Relaxed point defects in ScAlN2 (R-3m)

Each is one defect in a periodic cell, named by the atoms that it adds and removes. Nearby atoms may have rearranged, and its site needn't be the most stable one. Unless it was free, the lattice is the bulk crystal's, which may come from another functional.

N in place of one Al atom (Al19N41Sc20, charge -3, atomic moments summing to 0.8 μB), loosely relaxed in r2SCAN:
80
Lattice="0 1.7534 9.8312 -7.5924 -4.3835 4.9156 7.5924 -4.3835 4.9156" pbc="T T T"
Al -1.524 -0.86 2.443
Al 1.499 -0.88 2.436
N -0.006 -0.001 3.541
N -4.586 -2.628 3.559
N -1.524 -2.624 3.556
N 1.506 -2.617 3.564
N 4.542 -2.616 3.581
Sc -1.524 -4.369 4.925
Sc 1.505 -4.356 4.909
Sc 4.537 -4.374 4.935
Sc -3.067 -1.765 4.862
Sc 3.052 -1.753 4.89
Sc -0.033 -1.71 4.936
Sc -4.549 -4.383 4.96
N -1.777 -1.001 6.201
N 1.652 -0.956 6.226
N -6.086 -3.511 6.253
N -3.041 -3.521 6.266
N -0.003 -3.487 6.261
N 3.012 -3.5 6.276
N 6.063 -3.511 6.254
N 0.485 -0.277 6.457
Al -3.037 -5.253 7.376
Al -0.016 -5.266 7.378
Al 3.019 -5.264 7.371
Al 1.502 -2.708 7.434
Al -4.571 -2.626 7.381
Al -1.514 -2.598 7.365
Al 4.573 -2.645 7.418
N -0.018 -6.997 8.51
N -4.559 -4.372 8.491
N -1.536 -4.411 8.514
N 1.523 -4.412 8.513
N 4.558 -4.371 8.502
N -3.066 -1.757 8.512
N 3.054 -1.76 8.512
N 0.004 -1.92 8.576
Sc -1.485 -0.861 9.712
Sc 1.494 -0.87 9.719
Sc 0.005 1.702 9.708
Sc 1.511 -6.16 9.842
Sc -3.043 -3.5 9.823
Sc -1.524 -6.15 9.851
Sc -6.117 -3.499 9.857
Sc -0.011 -3.523 9.877
Sc 3.062 -3.518 9.851
Sc 6.199 -3.577 10.044
N -0.007 -0.005 11.127
N -3.035 -5.251 11.179
N -0.019 -5.287 11.189
N 2.982 -5.257 11.168
N -4.563 -2.642 11.176
N -1.537 -2.629 11.165
N 1.524 -2.634 11.167
N 4.558 -2.635 11.189
Al -0.025 -7.041 12.291
Al -1.528 -4.379 12.297
Al 1.521 -4.38 12.288
Al 4.567 -4.393 12.301
Al -3.025 -1.738 12.269
Al -0.011 -1.728 12.267
Al 3.012 -1.744 12.278
Al -4.498 -4.335 12.354
N -1.526 -6.146 13.425
N 1.521 -6.129 13.41
N -3.006 -3.507 13.422
N -0.008 -3.461 13.391
N 3.001 -3.504 13.421
N -5.937 -3.447 13.492
N 5.95 -3.444 13.487
Sc 0 -5.227 14.698
Sc -3.02 -5.286 14.776
Sc 3.03 -5.247 14.762
N -0.017 -6.721 16.038
N -4.559 -4.401 16.087
N 4.544 -4.391 16.083
N -1.544 -4.334 16.083
N 1.527 -4.333 16.074
Al 1.496 -6.163 17.204
Al -1.508 -6.146 17.221

Sc in place of one N atom (Al20N39Sc21, charge +2), loosely relaxed in r2SCAN:
80
Lattice="0 1.7534 9.8312 -7.5924 -4.3835 4.9156 7.5924 -4.3835 4.9156" pbc="T T T"
Sc 0.138 -0.082 2.205
Al -2.049 -1.086 2.564
Al 2.151 -1.228 2.729
N 1.641 -2.764 3.612
N -4.572 -2.632 3.591
N -1.543 -2.621 3.579
N 4.584 -2.649 3.613
Sc -4.557 -4.374 4.919
Sc -1.514 -4.363 4.927
Sc 1.504 -4.389 4.947
Sc 0.029 -1.752 4.875
Sc -3.064 -1.76 5.017
Sc 3.105 -1.795 5.089
N -0.001 -3.497 6.245
N -6.023 -3.45 6.198
N -1.515 -0.885 6.247
N -3.027 -3.51 6.257
N 3.034 -3.531 6.284
N 6.097 -3.508 6.343
N 1.516 -0.891 6.263
Al 0.001 -0.052 7.315
Al 2.908 -5.255 7.388
Al -2.886 -5.226 7.39
Al 0.003 -5.237 7.385
Al -4.542 -2.633 7.371
Al -1.501 -2.629 7.364
Al 1.493 -2.628 7.385
Al 4.534 -2.621 7.424
N -0.004 -6.988 8.473
N -4.381 -4.403 8.537
N -1.476 -4.387 8.496
N 1.492 -4.376 8.497
N 4.45 -4.387 8.535
N -3.048 -1.763 8.489
N -0.005 -1.742 8.49
N 3.036 -1.747 8.511
Sc -1.522 -6.122 9.821
Sc 1.517 -6.119 9.812
Sc -6.053 -3.542 9.823
Sc -3.02 -3.493 9.844
Sc -0.013 -3.473 9.803
Sc 3.008 -3.498 9.843
Sc -1.541 -0.89 9.795
Sc 1.517 -0.875 9.837
Sc 6.045 -3.493 9.883
N -0.019 -5.139 11.134
N -0.045 -0.052 11.098
N -3.017 -5.251 11.207
N 3.019 -5.25 11.176
N -4.573 -2.651 11.16
N -1.535 -2.599 11.177
N 1.52 -2.617 11.169
N 4.558 -2.637 11.164
Al -4.571 -4.38 12.301
Al 4.554 -4.413 12.299
Al -1.58 -4.252 12.296
Al 1.542 -4.294 12.282
Al 3.098 -1.881 12.304
Al -3.111 -1.808 12.281
Al -0.006 -1.768 12.268
Al -0.092 -6.447 12.369
N 1.478 -6.147 13.409
N -6.06 -3.519 13.389
N -3.055 -3.481 13.416
N -0.007 -3.486 13.415
N 3.063 -3.538 13.409
N 6.042 -3.52 13.385
N -1.547 -6.082 13.463
Sc 3.013 -5.266 14.72
Sc -3.047 -5.238 14.74
Sc 4.541 -2.638 14.746
Sc -0.012 -5.231 14.845
N -0.006 -7.029 16.073
N -4.459 -4.426 16.07
N -1.513 -4.37 16.097
N 1.508 -4.4 16.097
N 4.442 -4.426 16.055
Al -1.559 -6.121 17.185
Al 1.55 -6.137 17.165
Sc -0.014 -7.014 19.342

Sc in place of one N atom (Al20N39Sc21, charge +4), loosely relaxed in r2SCAN:
80
Lattice="0 1.7534 9.8312 -7.5924 -4.3835 4.9156 7.5924 -4.3835 4.9156" pbc="T T T"
Al -1.744 -0.927 2.408
Sc 1.055 -0.614 2.446
Al 3.041 -1.751 3.028
N -4.591 -2.603 3.584
N -1.53 -2.581 3.582
N 1.531 -2.591 3.637
N 4.512 -2.611 3.588
Sc 1.497 -4.381 4.926
Sc 4.506 -4.371 4.919
Sc -4.603 -4.327 4.937
Sc -3.072 -1.734 4.922
Sc -0.054 -1.796 5.026
Sc 2.98 -1.725 5.413
N -3.035 -3.46 6.243
N -6.155 -3.376 6.212
N -0.021 -3.492 6.254
N 3.011 -3.543 6.309
N 6.048 -3.497 6.275
N -1.544 -0.862 6.26
N 1.425 -0.823 6.326
Al -2.648 -5.004 7.237
Al 0.046 -5.25 7.369
Al 2.983 -5.271 7.362
Al -4.591 -2.582 7.377
Al -1.53 -2.559 7.395
Al 4.597 -2.644 7.444
Al -0.048 0.032 7.391
Al 1.417 -2.645 7.466
N -0.052 -6.978 8.485
N 1.476 -4.358 8.497
N 4.547 -4.374 8.503
N -1.496 -4.332 8.516
N -3.084 -1.765 8.494
N -0.046 -1.735 8.521
N 2.996 -1.723 8.509
N -4.598 -4.411 8.561
Sc 3.007 -3.52 9.747
Sc -1.558 -6.104 9.829
Sc 1.489 -6.088 9.806
Sc -1.588 -0.881 9.808
Sc 1.462 -0.851 9.827
Sc -3.065 -3.497 9.858
Sc -0.044 -3.477 9.861
Sc 6.035 -3.495 9.864
Sc -6.078 -3.434 9.943
N 4.536 -2.653 11.136
N -0.154 -0.004 11.125
N -3.023 -5.221 11.229
N -0.055 -5.216 11.16
N 3.004 -5.245 11.158
N 1.481 -2.65 11.157
N -4.589 -2.615 11.185
N -1.569 -2.608 11.171
Al -0.091 -6.811 12.243
Al 3.01 -2.21 12.16
Al 1.454 -4.424 12.282
Al 4.547 -4.447 12.287
Al -1.562 -4.331 12.291
Al -3.092 -1.735 12.287
Al -0.052 -1.742 12.275
Al -4.592 -4.284 12.397
N 1.472 -6.152 13.422
N -1.544 -6.13 13.434
N 3.004 -3.567 13.424
N -6.11 -3.465 13.437
N -3.08 -3.465 13.434
N -0.02 -3.483 13.405
N 6.014 -3.485 13.406
Sc -3.07 -5.239 14.741
Sc -1.523 -2.601 14.654
Sc 2.995 -5.257 14.752
Sc -0.03 -5.244 14.752
N -4.596 -4.361 16.006
N -0.045 -6.991 16.086
N 1.491 -4.367 16.081
N 4.477 -4.381 16.068
N -1.508 -4.344 16.054
Al -1.547 -6.119 17.181
Al 1.486 -6.093 17.222
Sc -0.08 -6.968 19.559

Sc in place of one N atom (Al20N39Sc21, charge +6), loosely relaxed in r2SCAN:
80
Lattice="0 1.7534 9.8312 -7.5924 -4.3835 4.9156 7.5924 -4.3835 4.9156" pbc="T T T"
Al 2.113 -1.269 2.528
Al -2.054 -1.147 2.491
Sc 0.105 0.014 2.495
N -4.573 -2.634 3.59
N -1.505 -2.568 3.61
N 1.512 -2.613 3.638
N 4.568 -2.642 3.602
Sc -3.075 -1.775 5.015
Sc 3.07 -1.781 5.043
Sc -0.003 -1.898 5.101
N -6.105 -3.51 6.251
N -3.052 -3.534 6.275
N -0.007 -3.521 6.281
N 3.053 -3.534 6.276
N -1.513 -0.889 6.262
N 1.504 -0.889 6.261
N 6.153 -3.55 6.362
Al -2.89 -5.279 7.343
Al 0 -5.264 7.388
Al 2.904 -5.274 7.357
Al -4.596 -2.654 7.401
Al -1.559 -2.648 7.41
Al 1.543 -2.646 7.413
Al 4.572 -2.65 7.423
Al -0.004 -0.04 7.376
N -0.006 -7.002 8.492
N -4.639 -4.397 8.531
N -1.526 -4.384 8.506
N 1.51 -4.376 8.498
N 4.579 -4.397 8.546
N -3.058 -1.763 8.507
N 3.05 -1.757 8.499
N -0.003 -1.728 8.51
Sc -1.521 -6.107 9.814
Sc 1.518 -6.108 9.815
Sc -3.025 -3.512 9.823
Sc 3.01 -3.513 9.823
Sc -0.001 -3.44 9.799
Sc -1.536 -0.886 9.807
Sc 1.54 -0.887 9.806
Sc -5.984 -3.467 10.028
Sc 5.969 -3.473 10.014
N -0.012 -5.093 11.101
N -3.006 -5.253 11.187
N 3 -5.254 11.192
N 4.565 -2.654 11.18
N -4.565 -2.642 11.172
N -1.549 -2.572 11.16
N 1.544 -2.584 11.171
N 0.037 0.069 11.241
Al -0.057 -6.361 12.321
Al -4.539 -4.409 12.326
Al 4.533 -4.429 12.326
Al -1.561 -4.206 12.252
Al 1.54 -4.236 12.253
Al 3.131 -1.87 12.276
Al -3.121 -1.817 12.274
Al 0.002 -1.718 12.318
N 1.449 -6.219 13.435
N -6.055 -3.517 13.411
N -3.037 -3.492 13.409
N -0.007 -3.485 13.412
N 3.036 -3.511 13.422
N 6.053 -3.516 13.421
N -1.502 -6.188 13.462
Sc -3.005 -5.265 14.695
Sc 3.004 -5.268 14.705
Sc -4.543 -2.624 14.734
Sc -1.527 -2.645 14.746
Sc 4.545 -2.632 14.736
Sc -0.009 -5.248 14.832
Sc 1.518 -2.659 14.754
N -4.402 -4.472 16.018
N 4.429 -4.45 16.024
N -0.007 -7.043 16.091
N -1.5 -4.38 16.083
N 1.498 -4.387 16.084
Al -1.534 -6.115 17.22
Al 1.533 -6.108 17.219
Sc 0.006 -7.017 19.447

Sc in place of one N atom (Al20N39Sc21, charge +3, atomic moments summing to 0.6 μB), relaxed in r2SCAN:
80
Lattice="0 1.7534 9.8312 -7.5924 -4.3835 4.9156 7.5924 -4.3835 4.9156" pbc="T T T"
Sc 0.114 -0.079 2.256
Al -2.055 -1.1 2.57
Al 2.153 -1.229 2.673
N 1.594 -2.708 3.613
N -4.576 -2.634 3.589
N -1.554 -2.627 3.587
N 4.579 -2.644 3.612
Sc -4.554 -4.376 4.92
Sc -1.517 -4.371 4.917
Sc 1.507 -4.388 4.933
Sc 0.008 -1.772 4.915
Sc -3.075 -1.767 5.018
Sc 3.092 -1.786 5.08
N -6.039 -3.461 6.211
N -0.002 -3.497 6.241
N -1.516 -0.887 6.248
N -3.03 -3.516 6.263
N 3.039 -3.528 6.276
N 6.098 -3.512 6.345
N 1.515 -0.888 6.254
Al -0.001 -0.051 7.324
Al 2.905 -5.254 7.383
Al -2.882 -5.237 7.379
Al 0.001 -5.238 7.383
Al -4.552 -2.634 7.38
Al -1.509 -2.628 7.372
Al 1.499 -2.63 7.388
Al 4.539 -2.627 7.422
N -0.006 -6.991 8.478
N -4.44 -4.402 8.538
N -1.488 -4.382 8.502
N 1.491 -4.375 8.495
N 4.457 -4.393 8.539
N -3.047 -1.76 8.494
N 3.036 -1.75 8.503
N -0.002 -1.739 8.491
Sc -1.517 -6.12 9.819
Sc 1.518 -6.121 9.815
Sc -3.024 -3.495 9.839
Sc -0.003 -3.468 9.808
Sc 3.017 -3.5 9.839
Sc -1.533 -0.887 9.805
Sc 1.526 -0.879 9.828
Sc -6.049 -3.519 9.862
Sc 6.044 -3.505 9.875
N -0.013 -5.134 11.128
N -0.022 -0.049 11.108
N -3.014 -5.253 11.196
N 3.018 -5.251 11.182
N -4.572 -2.646 11.156
N -1.536 -2.598 11.168
N 1.53 -2.609 11.171
N 4.562 -2.644 11.163
Al -4.565 -4.384 12.305
Al 4.558 -4.41 12.297
Al -1.576 -4.252 12.287
Al 1.546 -4.285 12.279
Al 3.109 -1.879 12.295
Al -3.112 -1.813 12.282
Al -0.005 -1.761 12.274
Al -0.069 -6.438 12.363
N 1.483 -6.141 13.415
N -6.055 -3.519 13.387
N -3.055 -3.489 13.413
N -0.007 -3.487 13.416
N 3.055 -3.524 13.419
N 6.046 -3.516 13.392
N -1.535 -6.093 13.451
Sc -3.033 -5.257 14.727
Sc 3.016 -5.268 14.718
Sc 4.547 -2.636 14.745
Sc -0.01 -5.236 14.837
N -0.003 -7.029 16.076
N -4.439 -4.437 16.056
N -1.508 -4.372 16.089
N 1.505 -4.387 16.089
N 4.444 -4.428 16.05
Al -1.554 -6.124 17.177
Al 1.55 -6.125 17.17
Sc 0.001 -7.019 19.354

Sc in place of one N atom (Al20N39Sc21, charge +5, atomic moments summing to 0.5 μB), loosely relaxed in r2SCAN:
80
Lattice="0 1.7534 9.8312 -7.5924 -4.3835 4.9156 7.5924 -4.3835 4.9156" pbc="T T T"
Al -1.789 -0.962 2.373
Sc 1.045 -0.608 2.438
Al 3.038 -1.743 3.039
N -4.588 -2.602 3.579
N -1.508 -2.555 3.579
N 1.524 -2.583 3.641
N 4.506 -2.615 3.597
Sc 1.498 -4.389 4.922
Sc 4.503 -4.375 4.908
Sc -4.602 -4.321 4.934
Sc -3.065 -1.73 4.92
Sc -0.039 -1.829 5.063
Sc 2.993 -1.735 5.42
N -3.033 -3.457 6.239
N -6.155 -3.374 6.213
N 3.02 -3.552 6.31
N -0.02 -3.496 6.254
N 6.089 -3.524 6.334
N -1.536 -0.859 6.257
N 1.427 -0.825 6.323
Al -2.652 -5 7.227
Al 0.042 -5.253 7.365
Al 2.973 -5.276 7.355
Al -4.594 -2.586 7.372
Al -1.537 -2.561 7.397
Al -0.047 0.029 7.397
Al 4.612 -2.653 7.458
Al 1.426 -2.648 7.473
N -0.056 -6.978 8.484
N 1.478 -4.358 8.492
N 4.567 -4.377 8.511
N -1.5 -4.336 8.514
N -3.088 -1.767 8.489
N -0.046 -1.734 8.518
N 2.999 -1.722 8.507
N -4.616 -4.405 8.569
Sc 3 -3.521 9.747
Sc -1.556 -6.096 9.819
Sc 1.496 -6.086 9.796
Sc -1.588 -0.886 9.799
Sc 1.463 -0.849 9.828
Sc -3.06 -3.501 9.852
Sc -0.043 -3.469 9.854
Sc 6.007 -3.476 9.914
Sc -6.046 -3.434 9.984
N -0.055 -5.2 11.143
N 4.535 -2.649 11.139
N -0.156 -0.004 11.127
N -3.012 -5.226 11.23
N 3.002 -5.242 11.157
N -4.59 -2.617 11.184
N -1.574 -2.604 11.169
N 1.484 -2.648 11.156
Al -0.082 -6.752 12.21
Al 3.005 -2.203 12.162
Al 4.538 -4.454 12.291
Al 1.453 -4.412 12.269
Al -1.563 -4.317 12.285
Al -3.101 -1.741 12.278
Al -0.05 -1.736 12.275
Al -4.587 -4.292 12.405
N 1.454 -6.182 13.413
N -1.535 -6.142 13.441
N 3.003 -3.568 13.423
N -6.109 -3.466 13.436
N -3.078 -3.462 13.431
N -0.019 -3.484 13.401
N 6.011 -3.483 13.407
Sc -1.525 -2.603 14.646
Sc -0.033 -5.251 14.749
Sc 2.991 -5.258 14.741
Sc -3.075 -5.229 14.741
N -4.604 -4.347 16.017
N -0.043 -6.999 16.084
N 1.487 -4.371 16.076
N 4.462 -4.391 16.053
N -1.511 -4.342 16.051
Al -1.548 -6.11 17.19
Al 1.483 -6.088 17.224
Sc -0.075 -6.972 19.552

Al in place of one N atom (Al21N39Sc20, charge +4), loosely relaxed in r2SCAN:
80
Lattice="0 1.7534 9.8312 -7.5924 -4.3835 4.9156 7.5924 -4.3835 4.9156" pbc="T T T"
Al 0.008 -0.012 2.288
Al 1.995 -1.166 2.544
Al -2.003 -1.134 2.553
N -4.585 -2.645 3.611
N -1.558 -2.631 3.618
N 1.559 -2.648 3.622
N 4.58 -2.648 3.612
Sc -1.526 -4.388 4.926
Sc 1.518 -4.392 4.93
Sc -3.076 -1.776 5.024
Sc -0.002 -1.811 4.964
Sc 3.07 -1.775 5.021
N -1.507 -0.881 6.244
N 1.505 -0.881 6.241
N 6.141 -3.557 6.348
N -6.146 -3.536 6.331
N -3.055 -3.525 6.279
N -0.003 -3.491 6.255
N 3.052 -3.525 6.279
Al 0.001 -0.039 7.341
Al -2.928 -5.263 7.378
Al 2.921 -5.259 7.385
Al -0.003 -5.248 7.39
Al -4.572 -2.645 7.409
Al -1.524 -2.632 7.395
Al 1.519 -2.633 7.392
Al 4.564 -2.637 7.411
N -0.003 -7.005 8.487
N -4.532 -4.409 8.532
N -1.506 -4.384 8.511
N 1.499 -4.382 8.51
N 4.516 -4.407 8.545
N -3.035 -1.757 8.509
N 3.038 -1.755 8.504
N 0.001 -1.734 8.515
Sc -1.515 -6.119 9.825
Sc 1.513 -6.121 9.831
Sc -3.023 -3.511 9.837
Sc 0 -3.473 9.824
Sc 3.017 -3.513 9.838
Sc -1.53 -0.886 9.825
Sc 1.535 -0.891 9.819
Sc -6.039 -3.495 9.886
Sc 6.031 -3.496 9.89
N -0.004 -5.152 11.137
N -3.011 -5.263 11.188
N 3.01 -5.264 11.193
N -4.575 -2.649 11.155
N -1.531 -2.593 11.175
N 1.533 -2.599 11.179
N 4.572 -2.649 11.159
N 0.033 0.069 11.248
Al -4.559 -4.397 12.304
Al 4.559 -4.406 12.311
Al -1.556 -4.272 12.288
Al 1.552 -4.278 12.292
Al -3.107 -1.824 12.291
Al 3.109 -1.837 12.295
Al 0.004 -1.742 12.313
Al -0.007 -6.477 12.361
N -1.509 -6.114 13.441
N 1.501 -6.113 13.444
N -6.056 -3.52 13.401
N -3.054 -3.499 13.418
N -0.004 -3.481 13.427
N 3.053 -3.505 13.425
N 6.057 -3.521 13.408
Sc -3.022 -5.264 14.724
Sc 3.019 -5.264 14.728
Sc -4.547 -2.634 14.745
Sc 4.55 -2.637 14.749
Sc -0.005 -5.231 14.834
N -0.002 -7.036 16.069
N -4.454 -4.437 16.056
N -1.512 -4.377 16.098
N 1.509 -4.38 16.099
N 4.462 -4.44 16.06
Al -1.541 -6.128 17.194
Al 1.539 -6.125 17.193
Sc 0.004 -7.021 19.413

One N vacancy (Al49N97Sc49, charge +2, atomic moments summing to 0.4 μB), relaxed in r2SCAN:
195
Lattice="10.6294 -6.1369 -4.9156 0 12.2737 -4.9156 10.6294 6.1369 4.9156" pbc="T T T"
Sc 10.63 6.136 -9.796
N 10.63 4.413 -8.425
N 9.137 6.998 -8.425
N 12.122 6.998 -8.426
Al 10.63 2.643 -7.355
Al 8.976 5.182 -7.44
Al 12.284 5.181 -7.44
Al 7.604 7.883 -7.355
Al 13.655 7.883 -7.355
Al 10.63 8.046 -7.44
N 10.63 0.884 -6.24
N 9.125 3.537 -6.234
N 12.135 3.537 -6.234
N 7.627 6.132 -6.235
N 13.633 6.132 -6.235
N 9.132 8.739 -6.234
N 12.128 8.739 -6.234
N 6.081 8.762 -6.24
N 15.179 8.762 -6.24
Sc 7.587 -0.88 -4.908
Sc 10.63 -0.868 -4.92
Sc 13.673 -0.88 -4.908
Sc 9.099 1.739 -4.91
Sc 12.161 1.739 -4.91
Sc 6.069 1.754 -4.903
Sc 15.19 1.754 -4.903
Sc 4.555 4.378 -4.903
Sc 7.595 4.384 -4.898
Sc 13.664 4.384 -4.898
Sc 16.705 4.378 -4.903
Sc 3.032 7.009 -4.908
Sc 6.056 7.009 -4.91
Sc 15.203 7.009 -4.91
Sc 18.227 7.009 -4.908
Sc 4.564 9.639 -4.921
Sc 10.63 9.64 -4.898
Sc 16.696 9.639 -4.92
Sc 7.588 9.661 -4.91
Sc 13.672 9.661 -4.91
Sc 6.076 12.28 -4.908
Sc 9.115 12.277 -4.903
Sc 12.144 12.277 -4.903
Sc 15.184 12.28 -4.908
Sc 10.63 4.311 -4.825
Sc 9.049 7.049 -4.825
Sc 12.211 7.049 -4.825
N 7.602 -2.631 -3.57
N 10.63 -2.608 -3.586
N 13.658 -2.631 -3.57
N 6.075 -0.001 -3.572
N 9.112 0.007 -3.577
N 12.148 0.007 -3.577
N 15.185 -0.001 -3.572
N 4.555 2.629 -3.569
N 7.594 2.63 -3.573
N 10.63 2.635 -3.577
N 13.666 2.63 -3.573
N 16.705 2.629 -3.569
N 3.038 5.26 -3.572
N 6.075 5.26 -3.573
N 9.122 5.266 -3.581
N 12.138 5.266 -3.581
N 15.184 5.26 -3.573
N 18.222 5.26 -3.572
N 1.523 7.898 -3.57
N 4.563 7.886 -3.577
N 7.598 7.887 -3.577
N 10.63 7.877 -3.581
N 13.662 7.887 -3.578
N 16.697 7.886 -3.577
N 19.736 7.898 -3.57
N 3.057 10.509 -3.586
N 6.081 10.516 -3.577
N 9.112 10.519 -3.573
N 12.148 10.519 -3.573
N 15.179 10.516 -3.577
N 18.203 10.509 -3.586
N 4.551 13.142 -3.57
N 7.593 13.149 -3.572
N 13.667 13.149 -3.572
N 16.709 13.142 -3.57
N 10.63 13.151 -3.569
Al 6.076 -1.754 -2.452
Al 15.183 -1.755 -2.452
Al 9.105 -1.727 -2.455
Al 12.155 -1.727 -2.455
Al 4.559 0.877 -2.451
Al 16.7 0.877 -2.451
Al 3.04 3.509 -2.451
Al 18.22 3.509 -2.451
Al 1.52 6.138 -2.452
Al 19.74 6.138 -2.452
Al 3.058 8.747 -2.455
Al 18.202 8.747 -2.455
Al 4.583 11.388 -2.455
Al 16.677 11.389 -2.455
Al 6.073 14.025 -2.452
Al 9.11 14.023 -2.451
Al 12.149 14.023 -2.451
Al 15.187 14.025 -2.452
Al 7.591 0.881 -2.449
Al 10.63 0.874 -2.443
Al 13.669 0.881 -2.449
Al 6.072 3.505 -2.445
Al 9.098 3.499 -2.428
Al 12.162 3.499 -2.428
Al 15.188 3.505 -2.445
Al 4.56 6.132 -2.448
Al 7.58 6.128 -2.428
Al 10.63 6.136 -2.439
Al 13.68 6.128 -2.428
Al 16.7 6.132 -2.449
Al 6.072 8.768 -2.443
Al 9.112 8.782 -2.428
Al 12.148 8.782 -2.428
Al 15.188 8.768 -2.443
Al 7.598 11.396 -2.449
Al 10.63 11.399 -2.445
Al 13.661 11.395 -2.449
N 4.555 -0.877 -1.322
N 7.597 -0.88 -1.325
N 10.63 -0.878 -1.329
N 13.663 -0.881 -1.325
N 16.704 -0.877 -1.322
N 3.034 1.751 -1.316
N 6.074 1.753 -1.321
N 9.112 1.755 -1.326
N 12.148 1.755 -1.326
N 15.186 1.753 -1.321
N 18.225 1.751 -1.316
N 1.519 4.382 -1.322
N 4.556 4.383 -1.321
N 7.595 4.384 -1.327
N 10.63 4.381 -1.324
N 13.665 4.384 -1.327
N 16.704 4.383 -1.321
N 19.74 4.382 -1.322
N 3.037 7.018 -1.325
N 6.077 7.012 -1.326
N 9.11 7.014 -1.324
N 12.15 7.014 -1.324
N 15.183 7.012 -1.326
N 18.223 7.018 -1.325
N 4.555 9.643 -1.329
N 7.594 9.641 -1.326
N 10.63 9.641 -1.327
N 13.665 9.641 -1.326
N 16.704 9.643 -1.329
N 6.07 12.271 -1.325
N 9.111 12.273 -1.321
N 12.148 12.273 -1.321
N 15.19 12.271 -1.325
N 7.594 14.903 -1.322
N 10.63 14.907 -1.316
N 13.666 14.903 -1.322
Sc 3.05 0.002 -0.015
Sc 18.21 0.002 -0.015
Sc 1.528 2.639 -0.015
Sc 4.557 2.63 0.015
Sc 7.593 2.629 0.015
Sc 10.63 2.634 0.015
Sc 13.667 2.629 0.015
Sc 16.703 2.63 0.015
Sc 19.732 2.639 -0.015
Sc 6.075 5.26 0.015
Sc 9.113 5.261 0.014
Sc 12.146 5.261 0.014
Sc 15.185 5.26 0.015
Sc 7.596 7.888 0.015
Sc 10.63 7.887 0.014
Sc 13.663 7.888 0.015
Sc 9.111 10.52 0.015
Sc 12.149 10.52 0.015
Sc 10.63 13.148 0.015
Sc 9.108 15.767 -0.015
Sc 12.152 15.767 -0.015
N 6.073 3.505 1.345
N 9.111 3.508 1.348
N 12.149 3.508 1.348
N 15.187 3.505 1.345
N 7.594 6.135 1.348
N 10.63 6.136 1.35
N 13.666 6.135 1.348
N 9.113 8.766 1.348
N 12.147 8.766 1.348
N 10.63 11.398 1.345
Al 7.593 4.383 2.462
Al 10.63 4.388 2.468
Al 13.667 4.383 2.462
Al 9.116 7.01 2.468
Al 12.144 7.01 2.468
Al 10.63 9.643 2.462
N 9.115 5.261 3.604
N 12.145 5.261 3.604
N 10.63 7.886 3.604
